Relaxed structures: P-4m2 Si3Ge(112) [diamond structure (110)] on Fm-3m SnTe(110)

2 cells of Si3Ge(112) on 3 of SnTe(110), with [11-1] along [1-1-2]; the film is strained by +0.3% and +0.1% in the plane and −0.1% along its normal. The learned potential PET-MAD placed the film on the substrate, for up to three pairs of terminations. DFT then relaxed up to 6 Å on each side of the interface, with the rest of the substrate held and the rest of the film rigid, and the same atoms of each slab alone.

The strained slab of P-4m2 Si3Ge(112) [diamond structure (110)] alone (Ge24H8Si72), relaxed in r2SCAN+rVV10:
104
Lattice="4.4811 6.3372 0 -8.9622 6.3372 0 0 0 36" pbc="T T F"
Ge 2.548 6.109 6.591
Ge -1.933 9.278 6.591
Si 0.482 2.875 6.852
Si -3.999 6.044 6.852
Si 0.148 0.639 7.434
Si -4.333 3.808 7.434
Si 2.505 3.867 7.46
Si -1.976 7.035 7.46
Si -0.582 3.633 8.815
Si -5.064 6.802 8.815
Ge -2.808 2.76 8.88
Ge -7.289 5.928 8.88
Si -0.519 5.98 8.912
Si 1.723 6.699 8.856
Si -5 9.149 8.912
Si -2.758 9.868 8.856
Ge 0.521 2.823 10.803
Ge -3.959 5.992 10.803
Si 2.795 5.975 10.822
Si -1.69 6.787 10.82
Si -1.687 9.144 10.822
Si -6.171 9.955 10.821
Si -3.947 3.59 10.852
Si -8.428 6.758 10.852
Si -2.813 2.804 12.765
Si -0.59 3.588 12.789
Si -7.294 5.972 12.765
Ge -0.563 5.98 12.776
Si -5.07 6.756 12.789
Si 1.691 6.78 12.752
Ge -5.044 9.148 12.776
Si -2.79 9.949 12.752
Si 0.543 2.796 14.703
Si -3.915 3.604 14.689
Si -3.938 5.965 14.703
Ge 2.792 5.972 14.714
Si -1.715 6.749 14.726
Si -8.396 6.773 14.689
Ge -1.689 9.141 14.714
Si -6.196 9.918 14.726
Si -0.56 3.597 16.627
Si -0.583 5.957 16.64
Si -5.041 6.765 16.627
Si -5.064 9.126 16.64
Ge -2.814 2.796 16.651
Ge -7.295 5.965 16.651
Si 1.641 6.742 16.664
Si -2.84 9.91 16.664
Ge 0.541 2.789 18.588
Si -3.966 3.566 18.601
Si 2.773 5.95 18.577
Ge -3.94 5.957 18.588
Si -8.447 6.734 18.601
Si -1.685 6.758 18.564
Si -1.708 9.118 18.577
Si -6.166 9.927 18.564
Si -2.834 2.774 20.515
Si -0.61 3.558 20.539
Si -7.315 5.942 20.515
Ge -0.584 5.95 20.526
Si -5.091 6.727 20.539
Si 1.67 6.75 20.502
Ge -5.065 9.118 20.526
Si -2.811 9.919 20.502
Si -3.936 3.575 22.439
Si -8.417 6.743 22.439
Si 0.522 2.767 22.452
Si -3.959 5.935 22.452
Ge 2.771 5.942 22.463
Si -1.736 6.719 22.476
Ge -1.71 9.111 22.463
Si -6.217 9.888 22.476
Ge -2.825 2.775 24.396
Si -0.573 3.585 24.367
Ge -7.306 5.943 24.396
Si -0.599 5.942 24.384
Si 1.624 6.718 24.411
Si -5.054 6.754 24.367
Si -5.08 9.111 24.384
Si -2.857 9.887 24.411
Ge 0.53 2.782 26.332
Si -3.979 3.558 26.338
Si 2.769 5.938 26.31
Ge -3.951 5.951 26.332
Si -8.46 6.727 26.338
Si -1.696 6.753 26.304
Si -1.712 9.107 26.31
Si -6.178 9.922 26.304
Si -2.833 2.757 28.221
Si -7.314 5.926 28.221
Ge -0.566 5.947 28.236
Si 1.67 6.751 28.217
Ge -5.047 9.116 28.236
Si -2.811 9.919 28.217
Si -0.641 3.576 28.25
Si -5.122 6.745 28.25
H -3.544 3.225 29.449
H 2.377 6.26 29.439
H -8.025 6.394 29.449
H -2.104 9.429 29.439
H 0.071 3.071 29.462
H -4.41 6.239 29.462
H -1.289 6.491 29.48
H -5.77 9.659 29.48
